Relaxed structures from a DFT study of an O vacancy near the interface of orthorhombic Hf0.5Zr0.5O2(100) on amorphous Al2O3

They can include metastable forms and reference structures, such as a clean host or a free molecule. Learned potentials proposed many of the starting structures, and made any amorphous part.

A reaction's end (Al54HHf25O180Zr25, charge +1), relaxed in HSE06:
285
Lattice="11.3069 0 0 0.0483 11.343 0 0 0 24.4208" pbc="T T T"
O 6.213 1.593 0.105
O 7.11 3.968 0.075
O 3.616 8.175 0.111
O 7.521 8.687 0.104
O 4.487 10.768 0.093
O 1.39 3.396 0.182
O 4.7 4.493 0.231
O 8.627 6.112 0.166
O 10.071 10.08 0.381
O 8.957 2.186 0.467
O 11.134 6.466 0.514
O 1.814 10.994 0.509
Zr 6.412 11.105 0.945
Zr 1.914 1.639 1.139
Zr 8.869 4.259 1.148
Zr 4.146 6.383 1.051
Zr 11.099 8.323 1.222
Hf 1.075 5.07 1.418
Hf 9.866 0.622 1.543
Hf 5.541 3.042 1.463
Hf 7.551 7.218 1.499
Hf 3.246 9.73 1.458
O 3.78 1.827 1.808
O 8.158 10.962 1.959
O 10.647 4.049 2.075
O 1.535 8.612 2.069
O 5.926 6.193 2.237
O 9.45 7.929 2.414
O 0.412 1.146 2.485
O 2.797 5.648 2.52
O 5.084 10.219 2.463
O 7.308 3.417 2.567
O 6.055 1.22 2.707
O 3.854 8.006 2.73
O 1.624 3.406 2.79
O 8.366 5.676 2.791
O 10.557 10.294 2.858
O 0.382 6.415 3.095
O 7.102 8.556 3.095
O 2.647 10.957 3.107
O 9.396 1.782 3.199
O 4.883 3.958 3.213
Zr 4.347 0.638 3.717
Zr 8.798 9.659 3.696
Zr 11.147 2.894 3.772
Zr 2.114 7.429 3.778
Zr 6.591 5.132 3.854
Hf 7.56 1.848 4.068
Hf 3.075 4.087 4.108
Hf 9.886 6.372 4.067
Hf 5.33 8.652 4.078
Hf 0.804 10.899 4.088
O 3.195 2.028 4.63
O 0.963 8.866 4.649
O 7.74 11.122 4.626
O 10.023 4.346 4.666
O 5.461 6.621 4.706
O 0.159 1.285 5.118
O 2.421 5.829 5.12
O 9.226 8.105 5.081
O 4.7 10.392 5.109
O 6.945 3.54 5.182
O 5.818 1.299 5.372
O 1.322 3.549 5.409
O 8.105 5.833 5.376
O 3.564 8.124 5.376
O 10.388 10.372 5.43
O 8.859 2.04 5.814
O 4.357 4.306 5.837
O 11.139 6.58 5.805
O 6.639 8.865 5.792
O 2.102 11.096 5.823
Zr 1.957 1.787 6.393
Zr 8.755 4.088 6.399
Zr 4.236 6.364 6.396
Zr 11.018 8.632 6.384
Zr 6.521 10.9 6.374
Hf 9.988 0.621 6.705
Hf 5.503 2.879 6.732
Hf 0.967 5.146 6.713
Hf 7.771 7.424 6.7
Hf 3.262 9.698 6.726
O 3.786 1.734 7.302
O 10.584 3.998 7.306
O 6.085 6.279 7.258
O 1.537 8.596 7.304
O 8.327 10.832 7.304
O 0.46 1.116 7.725
O 2.735 5.668 7.701
O 7.271 3.416 7.751
O 9.534 7.958 7.756
O 5.053 10.208 7.777
O 6.151 1.157 8.033
O 8.458 5.679 7.986
O 3.9 7.955 7.993
O 10.661 10.203 8.019
O 1.616 3.391 8.051
O 7.185 8.531 8.446
O 9.418 1.778 8.47
O 4.917 3.994 8.486
O 0.389 6.297 8.454
O 2.698 10.822 8.491
Zr 4.396 0.587 9.021
Zr 11.112 2.869 9.034
Zr 6.643 5.159 9.002
Zr 2.124 7.379 8.992
Zr 8.878 9.702 9.047
Hf 3.11 4.003 9.344
Hf 0.831 10.815 9.283
Hf 7.621 1.861 9.397
Hf 9.89 6.387 9.352
Hf 5.393 8.579 9.368
O 5.401 6.543 9.831
O 3.229 1.976 9.946
O 0.96 8.814 9.938
O 7.742 11.166 9.949
O 10.084 4.367 10.003
O 2.478 5.728 10.231
O 0.208 1.192 10.292
O 7.066 3.596 10.326
O 9.303 8.116 10.415
O 8.084 5.88 10.548
O 4.754 10.345 10.471
O 3.544 8.06 10.642
O 10.327 10.426 10.621
O 5.777 1.354 10.72
O 1.32 3.491 10.712
O 6.755 8.881 11.013
O 8.911 2.016 11.158
O 4.382 4.215 11.245
O 11.137 6.621 11.192
O 2.121 10.938 11.194
Zr 1.877 1.585 11.502
Zr 8.634 4.144 11.648
Zr 4.128 6.268 11.607
Zr 11.061 8.753 11.646
Zr 6.57 10.864 11.629
Hf 0.818 5.062 11.894
Hf 7.862 7.403 11.951
Hf 3.37 9.549 12.03
Hf 10.04 0.615 12.166
Hf 5.299 2.698 12.239
O 5.928 6.728 12.366
O 10.46 4.131 12.657
O 2.382 5.966 12.716
O 8.461 10.697 12.697
O 3.392 1.96 12.774
O 1.536 8.549 12.793
H 5.164 9.821 12.844
O 0.411 1.659 12.919
O 7.1 3.298 12.965
O 8.304 5.692 13.112
O 9.622 8.091 13.124
O 11.167 10.354 13.094
O 6.004 0.75 13.222
O 3.896 7.761 13.386
O 7.275 8.342 13.761
O 9.462 1.952 13.907
Al 10.985 2.989 13.946
O 1.369 3.915 13.884
O 3.001 10.377 13.913
Al 2.159 7.176 14.043
Al 5.638 7.611 13.953
Al 8.636 9.512 14.064
Al 2.854 2.893 14.187
O 4.405 3.744 14.169
Al 1.258 9.914 14.178
Al 7.948 2.68 14.362
O 0.323 6.418 14.49
Al 10.156 7.36 14.727
Al 7.711 5.66 14.767
O 5.942 6.008 14.841
Al 6.348 0.301 14.88
Al 4.459 5.106 15.239
Al 4.078 9.868 15.231
O 2.78 5.819 15.327
O 1.712 8.443 15.291
O 7.736 10.523 15.265
O 8.139 4.08 15.426
Al 0.974 4.988 15.401
O 10.037 9.058 15.368
O 6.985 1.783 15.476
O 2.237 2.13 15.54
O 5.242 8.51 15.476
O 10.828 3.871 15.594
O 0.814 10.961 15.624
O 8.889 6.612 15.715
O 5.007 11.27 15.84
Al 1.606 0.933 16.538
Al 11.002 9.98 16.558
Al 9.404 3.932 16.691
O 3.176 9.94 16.717
O 4.42 4.862 16.987
Al 6.106 8.143 17.027
Al 2.166 8.598 17.016
Al 8.188 10.287 16.958
Al 7.332 1.981 17.176
O 1.176 5.252 17.222
O 9.078 2.286 17.319
O 7.841 8.61 17.32
O 6.625 6.451 17.44
O 9.787 10.881 17.407
Al 2.921 5.649 17.534
Al 4.313 11.052 17.568
O 7.262 0.284 17.733
Al 8.544 6.866 17.678
O 0.413 1.332 17.79
O 3.114 7.368 17.788
O 0.662 9.153 17.795
O 2.789 0.74 17.857
O 6.444 3.222 17.855
Al 5.929 4.846 17.929
O 5.353 9.434 17.942
O 8.999 5.067 17.977
Al 10.052 1.125 18.316
O 10.308 7.147 18.268
Al 0.208 5.865 18.593
O 5.053 0.327 19.04
Al 1.619 1.106 19.189
O 3.1 5.352 19.34
Al 11.319 8.339 19.308
Al 6.881 0.13 19.454
O 1.213 7.024 19.465
Al 5.013 9.217 19.633
O 5.848 4.925 19.69
O 7.978 6.798 19.72
O 10.209 2.161 19.807
O 1.675 2.861 19.757
O 10.857 4.762 19.786
Al 3.056 7.251 19.791
O 8.844 0.22 19.898
O 5 7.48 19.877
O 3.229 9.206 19.853
Al 9.046 5.151 19.963
O 0.521 11.184 19.986
O 9.808 8.912 20.142
O 8.11 3.725 20.321
Al 3.055 3.883 20.274
O 6.84 1.635 20.37
O 4.45 2.835 20.371
Al 0.094 3.237 20.436
Al 6.307 6.447 20.353
O 6.431 10.043 20.36
O 2.739 0.546 20.512
Al 4.411 1.086 20.479
Al 6.277 3.378 20.516
Al 8.614 2.017 20.637
Al 10.253 10.59 20.665
Al 2.047 10.239 20.753
O 0.805 8.944 20.97
Al 8.898 7.7 21.155
O 9.317 6.001 21.573
O 3.025 7.181 21.806
O 4.983 0.297 21.977
O 2.512 4.303 21.956
O 7.731 8.71 22.039
O 0.223 2.78 22.139
O 6.413 6.253 22.088
Al 6.307 10.307 22.116
O 6.252 3.514 22.316
O 8.749 2.066 22.401
O 0.463 6.361 22.446
Al 0.263 8.117 22.413
O 2.772 10.098 22.421
O 10.268 10.577 22.412
O 5.288 8.893 22.544
Al 2.121 5.911 22.655
Al 3.587 8.558 22.807
Al 1.794 2.99 22.936
O 9.859 7.995 22.899
Al 3.624 0.136 23.125
Al 6.583 7.783 23.114
Al 10.056 6.006 23.3
O 2.73 1.607 23.4
Al 7.327 2.491 23.433
Al 10.19 2.478 23.421
Al 6.06 4.98 23.421
Al 8.833 9.584 23.41
O 7.419 10.873 23.392
O 10.034 4.231 23.786
O 0.802 8.947 23.832
Al 0.231 10.684 23.82
O 11.132 1.099 24.236
O 5.923 6.688 24.341
O 2.421 5.834 24.379

A reaction's end (Al54HHf25O180Zr25, charge +1), relaxed in HSE06:
285
Lattice="11.3069 0 0 0.0483 11.343 0 0 0 24.4208" pbc="T T T"
O 6.207 1.593 0.106
O 7.105 3.966 0.084
O 3.62 8.176 0.114
O 7.531 8.672 0.094
O 4.482 10.772 0.092
O 1.391 3.39 0.184
O 4.696 4.491 0.225
O 8.626 6.107 0.17
O 10.07 10.075 0.386
O 8.94 2.184 0.46
O 11.131 6.458 0.515
O 1.798 10.992 0.521
Zr 6.403 11.11 0.941
Zr 4.143 6.383 1.046
Zr 1.907 1.632 1.141
Zr 8.863 4.261 1.15
Zr 11.093 8.314 1.221
Hf 1.073 5.067 1.417
Hf 9.857 0.623 1.544
Hf 5.536 3.046 1.462
Hf 7.545 7.219 1.495
Hf 3.237 9.734 1.455
O 3.772 1.83 1.813
O 8.148 10.961 1.957
O 10.641 4.052 2.075
O 1.525 8.619 2.07
O 5.915 6.2 2.233
O 9.439 7.936 2.416
O 0.401 1.155 2.491
O 2.788 5.658 2.522
O 5.072 10.23 2.467
O 7.297 3.427 2.573
O 6.048 1.228 2.705
O 3.842 8.017 2.733
O 1.613 3.415 2.794
O 8.355 5.683 2.794
O 10.54 10.31 2.868
O 0.368 6.427 3.093
O 7.086 8.562 3.093
O 2.635 10.967 3.109
O 9.382 1.791 3.196
O 4.871 3.966 3.212
Zr 4.333 0.655 3.713
Zr 8.778 9.672 3.691
Zr 11.132 2.908 3.772
Zr 2.098 7.444 3.776
Zr 6.576 5.146 3.853
Hf 7.547 1.863 4.067
Hf 3.061 4.103 4.107
Hf 9.871 6.391 4.066
Hf 5.313 8.67 4.076
Hf 0.79 10.914 4.092
O 3.178 2.043 4.631
O 0.945 8.88 4.649
O 7.722 11.136 4.625
O 10.004 4.361 4.666
O 5.443 6.638 4.702
O 0.142 1.302 5.125
O 2.404 5.848 5.12
O 9.207 8.124 5.083
O 4.683 10.412 5.117
O 6.929 3.558 5.186
O 5.8 1.321 5.364
O 1.303 3.569 5.407
O 8.088 5.853 5.38
O 3.547 8.146 5.377
O 10.379 10.391 5.44
O 8.841 2.059 5.816
O 4.338 4.327 5.835
O 11.12 6.601 5.804
O 6.616 8.883 5.797
O 2.084 11.115 5.83
Zr 1.938 1.807 6.392
Zr 8.735 4.108 6.396
Zr 4.216 6.389 6.392
Zr 10.998 8.651 6.385
Zr 6.503 10.923 6.37
Hf 9.973 0.64 6.711
Hf 5.482 2.9 6.725
Hf 0.951 5.169 6.71
Hf 7.747 7.447 6.702
Hf 3.25 9.721 6.731
O 3.769 1.75 7.295
O 10.561 4.029 7.305
O 6.064 6.298 7.254
O 1.518 8.624 7.303
O 8.311 10.845 7.292
O 0.444 1.14 7.736
O 2.716 5.696 7.701
O 7.246 3.445 7.758
O 9.509 7.982 7.756
O 5.04 10.236 7.798
O 6.136 1.182 8.012
O 1.59 3.422 8.041
O 8.43 5.704 7.993
O 3.887 7.985 7.994
O 10.635 10.229 8.036
O 9.392 1.812 8.467
O 4.892 4.017 8.481
O 0.363 6.328 8.452
O 7.159 8.552 8.461
O 2.682 10.83 8.507
Zr 4.382 0.617 9.02
Zr 11.087 2.906 9.025
Zr 6.605 5.197 9.002
Zr 2.11 7.411 8.984
Zr 8.842 9.733 9.047
Hf 3.084 4.033 9.34
Hf 9.862 6.421 9.34
Hf 0.813 10.832 9.294
Hf 7.581 1.912 9.376
Hf 5.363 8.626 9.394
O 5.363 6.583 9.827
O 3.174 1.991 9.909
O 0.919 8.816 9.933
O 7.73 11.204 9.921
O 10.061 4.411 10.002
O 2.429 5.761 10.221
O 0.155 1.222 10.299
O 7.022 3.643 10.343
O 9.271 8.151 10.422
O 4.723 10.398 10.525
O 8.047 5.934 10.556
O 5.735 1.413 10.673
O 1.289 3.511 10.702
O 3.511 8.111 10.65
O 10.351 10.436 10.657
O 6.71 8.911 11.045
O 8.87 2.087 11.134
O 4.321 4.248 11.22
O 11.086 6.649 11.209
O 2.057 10.945 11.213
Zr 1.874 1.601 11.487
Zr 4.074 6.301 11.588
Zr 11.043 8.736 11.635
Zr 6.552 10.962 11.65
Zr 8.604 4.218 11.655
Hf 0.784 5.073 11.889
Hf 7.816 7.457 11.949
Hf 10.019 0.72 12.061
Hf 3.393 9.607 12.08
Hf 5.317 2.767 12.228
O 5.879 6.684 12.373
O 8.459 10.78 12.626
O 3.401 1.959 12.733
O 10.432 4.144 12.657
O 2.328 6.003 12.703
O 1.438 8.604 12.84
O 0.403 1.649 12.902
O 7.104 3.418 12.975
O 8.31 5.778 13.132
O 6.108 0.948 13.171
O 9.57 8.157 13.167
O 10.926 10.363 13.296
O 3.835 7.78 13.376
H 6.644 9.227 13.67
O 9.454 1.96 13.85
O 7.13 8.355 13.773
Al 10.975 2.986 13.933
O 1.364 3.9 13.852
O 2.933 10.411 13.918
Al 5.527 7.493 13.986
Al 9.241 9.846 14.002
O 4.398 3.723 14.139
Al 2.109 7.175 14.062
Al 2.849 2.87 14.156
Al 1.223 9.896 14.247
Al 7.93 2.66 14.325
O 0.297 6.395 14.49
Al 10.127 7.345 14.746
Al 6.455 0.203 14.757
Al 7.707 5.616 14.779
O 5.929 5.924 14.842
Al 4.219 9.892 15.092
O 7.996 10.533 15.177
Al 4.438 5.045 15.255
O 2.775 5.788 15.305
O 1.7 8.415 15.324
O 7.048 1.7 15.438
O 8.164 4.044 15.413
Al 0.982 4.968 15.398
O 10.202 9.009 15.445
O 2.257 2.134 15.535
O 5.21 8.388 15.518
O 10.843 3.842 15.587
O 8.863 6.6 15.721
O 0.833 10.959 15.675
O 5.157 11.239 15.826
Al 1.651 0.928 16.543
O 3.269 9.939 16.598
Al 9.418 3.892 16.689
Al 11.109 9.938 16.663
Al 8.272 10.243 16.911
O 4.412 4.818 16.999
Al 6.114 8.101 17.039
Al 2.28 8.606 17.002
Al 7.359 1.915 17.133
O 1.193 5.225 17.224
O 9.109 2.243 17.308
O 7.853 8.587 17.301
O 6.646 6.409 17.443
O 9.855 10.824 17.465
Al 4.382 11.017 17.515
Al 2.931 5.623 17.568
O 7.329 0.222 17.707
Al 8.566 6.847 17.672
O 2.829 0.69 17.847
O 0.457 1.326 17.8
O 6.49 3.193 17.78
O 3.151 7.34 17.804
Al 5.948 4.8 17.913
O 0.801 9.144 17.867
O 9.053 5.05 17.97
O 5.366 9.397 17.951
O 10.344 7.155 18.249
Al 10.093 1.105 18.311
Al 0.212 5.844 18.584
O 5.104 0.327 18.992
Al 1.664 1.077 19.188
Al 0.069 8.31 19.329
Al 6.92 0.097 19.428
O 3.132 5.325 19.36
O 1.236 6.97 19.485
Al 5.035 9.182 19.637
O 5.883 4.883 19.674
O 8.007 6.775 19.71
O 10.226 2.134 19.804
O 1.703 2.831 19.77
O 10.876 4.738 19.789
Al 3.079 7.223 19.805
O 8.857 0.192 19.922
O 5.026 7.445 19.884
O 3.257 9.173 19.869
Al 9.069 5.125 19.967
O 0.553 11.171 20.005
O 9.851 8.884 20.15
O 6.857 1.611 20.349
O 8.133 3.701 20.322
Al 3.079 3.856 20.29
Al 6.334 6.409 20.34
Al 4.463 1.06 20.446
O 4.477 2.813 20.374
Al 0.113 3.21 20.43
O 6.44 10.03 20.355
O 2.79 0.515 20.498
Al 6.301 3.351 20.53
Al 8.63 1.986 20.634
Al 10.276 10.571 20.666
Al 2.076 10.22 20.753
O 0.843 8.918 20.981
Al 8.918 7.685 21.15
O 9.331 5.986 21.575
O 3.05 7.162 21.817
O 5.008 0.289 21.969
O 2.528 4.288 21.965
O 7.749 8.7 22.031
O 0.23 2.771 22.14
O 6.434 6.233 22.081
Al 6.326 10.298 22.109
O 6.272 3.498 22.323
O 8.759 2.05 22.4
Al 0.274 8.108 22.422
O 2.788 10.09 22.427
O 10.286 10.558 22.414
O 0.474 6.352 22.453
O 5.305 8.886 22.543
Al 2.131 5.898 22.656
Al 3.604 8.55 22.806
Al 1.799 2.979 22.94
O 9.869 7.98 22.909
Al 3.643 0.138 23.105
Al 6.597 7.768 23.101
Al 10.063 5.999 23.301
O 2.73 1.593 23.402
Al 7.349 2.481 23.449
Al 10.194 2.474 23.416
Al 6.064 4.971 23.418
Al 8.841 9.573 23.409
O 7.426 10.863 23.396
O 10.033 4.224 23.79
O 0.806 8.942 23.842
Al 0.232 10.678 23.827
O 11.125 1.097 24.243
O 5.921 6.681 24.33
O 2.419 5.829 24.383
